Relaxed structures from a DFT study of interstitial F in amorphous InGaZnO4 (cooled at 270 K/ps)

They can include metastable forms and reference structures, such as a clean host or a free molecule. Learned potentials proposed many of the starting structures, and made any amorphous part.

A periodic cell (FGa24In24O96Zn24, charge -1), relaxed in r2SCAN:
169
Lattice="12.9055 0 0 0 12.9055 0 0 0 12.9055" pbc="T T T"
Zn 11.764 1.951 0.039
O 6.082 9.668 0.119
In 10.213 7.696 0.31
O 0.528 0.94 0.411
Ga 4.055 2.844 0.35
O 2.966 9.899 0.601
Zn 1.396 11.314 0.727
In 3.687 6.302 0.788
In 0.446 6.956 0.846
O 12.625 10.519 0.913
O 5.468 12.472 0.933
O 10.643 5.677 0.984
O 1.175 4.99 1.125
O 9.201 11.262 1.148
O 8.002 4.067 1.159
O 8.472 8.537 1.286
In 9.647 0.387 1.575
O 5.494 2.74 1.589
O 10.64 2.441 1.683
Zn 9.782 4.171 1.82
O 2.991 2.316 1.949
O 11.715 7.915 1.886
Ga 1.416 1.245 1.996
In 6.51 8.641 1.976
O 4.607 7.806 2.094
O 1.893 7.676 2.246
Ga 3.162 9.017 2.201
O 1.956 12.422 2.248
Ga 6.825 3.691 2.423
O 3.778 5.229 2.587
Zn 12.259 9.691 2.578
Zn 6.461 11.995 2.579
Zn 9.053 10.027 2.658
O 8.046 0.198 2.931
In 1.998 4.162 2.892
O 0.597 2.546 3.017
Zn 10.717 6.627 3.038
O 11.232 0.203 3.061
In 4.683 1.782 3.243
O 7.096 10.246 3.253
O 6.507 5.145 3.53
O 9.476 5.114 3.604
O 3.704 9.996 3.615
In 11.553 2.233 3.653
O 10.677 10.23 3.81
O 4.937 12.714 3.805
In 4.686 6.513 3.947
O 6.83 2.528 3.951
O 6.543 7.614 3.999
O 9.224 7.709 4.002
O 0.681 9.441 4.015
In 2.917 11.85 3.953
Ga 7.993 6.269 4.14
In 1.262 7.431 4.212
Ga 11.042 11.95 4.432
Ga 8.091 1.18 4.455
O 9.591 2.253 4.519
O 12.073 7.067 4.513
O 1.612 5.383 4.562
O 4.207 3.056 4.771
O 2.349 0.714 4.872
O 3.229 7.757 5.139
O 11.677 4.121 5.213
In 6.877 9.233 5.284
O 12.733 11.903 5.269
In 6.037 3.985 5.413
In 10.398 8.636 5.418
In 9.538 4.029 5.57
O 12.588 1.806 5.694
Ga 3.606 9.491 5.673
Ga 0.496 10.229 5.675
Zn 5.49 12.277 5.65
O 9.967 12.724 5.7
Ga 11.923 5.854 5.844
O 7.23 0.307 5.875
Ga 0.849 0.382 5.888
O 7.921 5.38 5.854
O 4.76 5.601 5.896
O 5.224 10.381 5.896
O 2.277 10.76 5.866
O 8.695 9.861 6.001
Zn 3.293 1.989 6.073
Zn 2.728 5.205 6.148
Ga 0.248 3.425 6.528
O 12.047 9.284 6.489
Zn 10.811 1.277 6.726
O 10.473 6.637 6.748
O 2.187 3.397 6.859
O 4.675 0.6 7.046
O 6.533 7.946 7.009
In 8.691 11.696 6.973
O 6.656 2.956 7.055
O 0.26 5.256 7.051
O 9.9 2.878 7.268
O 1.706 0.643 7.517
Zn 8.435 6.388 7.463
Ga 6.495 1.189 7.625
In 4.794 6.965 7.612
O 3.532 8.813 7.831
O 11.953 0.405 8.02
O 2.988 6.03 7.963
Zn 11.493 9.944 8.233
F 0.442 10.789 8.195
Ga 3.35 0.244 8.338
O 7.361 12.568 8.325
O 12.73 3.074 8.381
O 9.989 11.1 8.462
Zn 11.178 6.933 8.552
Zn 2.026 7.705 8.619
O 8.681 7.867 8.646
Ga 0.44 1.383 8.712
Zn 2.983 4.077 8.741
Ga 6.999 8.543 8.841
Zn 6.737 3.793 8.872
O 8.349 4.908 8.865
O 6.097 10.255 8.908
Ga 0.22 5.029 8.987
O 0.361 6.93 9.036
Ga 4.251 9.996 9.091
O 3.195 11.51 9.113
In 10.167 3.32 9.25
O 3.351 1.744 9.358
O 6.433 1.867 9.413
O 11.225 8.566 9.512
O 4.771 4.137 9.571
O 11.319 5.139 9.552
O 5.662 7.393 9.554
In 10.976 12.473 9.648
O 9.977 1.348 9.921
Ga 6.905 11.694 9.88
O 1.613 4.499 10.043
In 1.237 11.23 10.142
Ga 4.84 2.322 10.2
O 0.831 0.527 10.257
O 1.528 9.144 10.309
Zn 9.486 8.47 10.378
Zn 12.778 8.122 10.588
Ga 8.383 5.375 10.679
O 7.46 8.945 10.836
O 12.134 11.222 10.785
O 4.291 9.504 10.939
O 8.328 11.744 11.039
Zn 5.108 5.314 11.148
O 5.624 12.295 11.108
O 9.472 3.871 11.246
O 6.874 4.521 11.219
O 9.417 6.673 11.401
Ga 5.783 8.355 11.404
Zn 9.106 0.627 11.45
In 11.123 5.13 11.832
Zn 2.659 8.708 11.806
Ga 1.673 0.82 11.855
O 5.204 2.054 11.979
O 12.421 3.515 11.991
O 2.388 11.99 11.985
O 2.578 2.342 12.124
In 1.54 4.183 12.082
O 12.139 7.036 12.05
O 10.113 9.444 12.058
O 5.206 6.886 12.293
Zn 7.787 3.224 12.357
Ga 6.209 0.578 12.479
O 3.764 4.541 12.543
O 2.159 7.031 12.465
In 8.188 10.205 12.525
In 4.456 11.106 12.505
O 10.685 0.284 12.622
Zn 11.262 11.098 12.577
O 7.865 1.307 12.753

A periodic cell (FGa24In24O96Zn24, charge -1), relaxed in HSE06:
169
Lattice="12.9055 0 0 0 12.9055 0 0 0 12.9055" pbc="T T T"
Zn 11.748 1.95 0.05
O 6.095 9.657 0.124
In 10.209 7.685 0.313
O 0.525 0.958 0.396
Ga 4.053 2.848 0.358
O 2.967 9.925 0.6
Zn 1.392 11.338 0.726
In 3.72 6.3 0.775
In 0.458 6.956 0.836
O 12.625 10.531 0.915
O 5.475 12.453 0.917
O 10.62 5.677 0.974
O 1.158 4.993 1.111
O 7.992 4.053 1.168
O 9.101 11.275 1.161
O 8.479 8.518 1.304
In 9.644 0.367 1.588
O 5.481 2.753 1.61
O 10.625 2.433 1.699
Zn 9.772 4.174 1.821
O 11.722 7.897 1.874
Ga 1.407 1.286 1.973
O 2.985 2.346 1.967
In 6.521 8.647 1.973
O 4.615 7.819 2.092
O 1.874 7.693 2.246
Ga 3.157 9.004 2.165
O 1.934 12.466 2.237
Ga 6.821 3.696 2.434
O 3.764 5.254 2.579
Zn 12.26 9.674 2.57
Zn 6.476 12.002 2.565
Zn 9.04 10.028 2.656
O 8.04 0.23 2.932
In 1.979 4.19 2.869
O 0.576 2.574 2.994
O 11.214 0.2 3.074
Zn 10.725 6.628 3.051
In 4.678 1.819 3.263
O 7.082 10.239 3.257
O 6.512 5.147 3.542
O 3.675 10.062 3.534
In 11.55 2.219 3.644
O 9.478 5.109 3.61
O 10.673 10.234 3.806
O 4.923 12.75 3.797
In 4.707 6.507 3.933
In 2.908 11.921 3.917
O 6.838 2.552 3.965
O 6.559 7.612 3.991
O 9.24 7.695 4.038
O 0.676 9.419 4.019
Ga 8.005 6.262 4.152
In 1.264 7.42 4.201
Ga 11.042 11.946 4.442
Ga 8.086 1.198 4.458
O 9.605 2.244 4.546
O 12.091 7.056 4.521
O 1.63 5.386 4.55
O 4.235 3.056 4.812
O 2.33 0.738 4.872
O 3.252 7.783 5.073
O 11.674 4.134 5.229
In 6.887 9.218 5.286
O 12.742 11.91 5.26
In 6.049 3.997 5.433
In 10.401 8.652 5.423
Ga 3.621 9.541 5.436
In 9.553 4.023 5.569
Zn 5.496 12.281 5.637
O 12.593 1.824 5.679
Ga 0.506 10.237 5.656
O 9.978 12.713 5.716
O 5.224 10.371 5.828
O 2.294 10.764 5.808
O 7.233 0.314 5.872
Ga 0.839 0.394 5.893
O 7.944 5.367 5.86
O 4.778 5.623 5.879
Ga 11.921 5.861 5.858
O 8.69 9.866 5.999
Zn 3.291 1.979 6.088
Zn 2.767 5.166 6.122
Ga 0.252 3.437 6.529
O 12.044 9.312 6.474
Zn 10.817 1.296 6.708
O 10.487 6.655 6.762
O 2.182 3.395 6.854
O 6.503 7.968 7.008
In 8.695 11.694 6.971
O 4.675 0.581 7.052
O 6.641 2.95 7.065
O 0.251 5.262 7.064
O 9.915 2.895 7.28
O 1.726 0.64 7.506
Zn 8.47 6.363 7.483
Ga 6.487 1.179 7.623
In 4.77 7.001 7.606
O 3.005 5.996 7.936
O 11.981 0.434 7.997
O 3.499 8.75 7.957
Zn 11.501 9.942 8.237
F 0.448 10.795 8.204
Ga 3.357 0.216 8.345
O 7.345 12.541 8.307
O 12.762 3.075 8.38
O 10.013 11.128 8.439
Zn 11.203 6.916 8.568
Zn 2.022 7.656 8.633
O 8.659 7.864 8.644
Ga 0.474 1.391 8.702
Zn 2.99 4.106 8.755
Ga 6.981 8.529 8.839
Zn 6.734 3.774 8.888
O 8.357 4.888 8.878
O 6.075 10.236 8.925
Ga 0.218 5.007 8.997
O 0.364 6.91 9.07
Ga 4.23 9.97 9.126
O 3.186 11.491 9.124
In 10.154 3.315 9.261
O 3.355 1.699 9.378
O 6.423 1.843 9.41
O 11.214 8.561 9.508
O 4.771 4.106 9.587
O 11.321 5.115 9.56
O 5.668 7.372 9.557
In 10.998 12.501 9.601
O 9.996 1.349 9.94
Ga 6.891 11.679 9.872
O 1.613 4.5 10.06
O 0.838 0.534 10.249
Ga 4.837 2.297 10.204
In 1.232 11.24 10.152
Zn 9.475 8.459 10.378
O 1.479 9.181 10.385
Zn 12.759 8.13 10.601
Ga 8.393 5.364 10.685
O 7.459 8.933 10.843
O 12.123 11.261 10.758
O 4.297 9.492 10.971
O 8.309 11.719 11.028
O 5.618 12.283 11.105
O 6.888 4.506 11.212
Zn 5.123 5.293 11.159
O 9.484 3.872 11.252
O 9.421 6.665 11.401
Ga 5.788 8.338 11.404
Zn 9.111 0.58 11.454
Ga 1.675 0.824 11.846
In 11.125 5.13 11.84
Zn 2.643 8.736 11.83
O 5.182 2.036 11.988
O 12.415 3.524 12.008
O 2.382 12.001 11.983
In 1.53 4.167 12.088
O 12.142 7.022 12.062
O 10.109 9.436 12.078
O 2.567 2.343 12.151
O 5.238 6.868 12.303
Zn 7.798 3.216 12.363
Ga 6.202 0.568 12.467
O 3.76 4.538 12.55
O 2.186 7.049 12.499
In 8.184 10.195 12.519
In 4.471 11.096 12.505
Zn 11.287 11.09 12.546
O 10.67 0.267 12.652
O 7.85 1.299 12.716
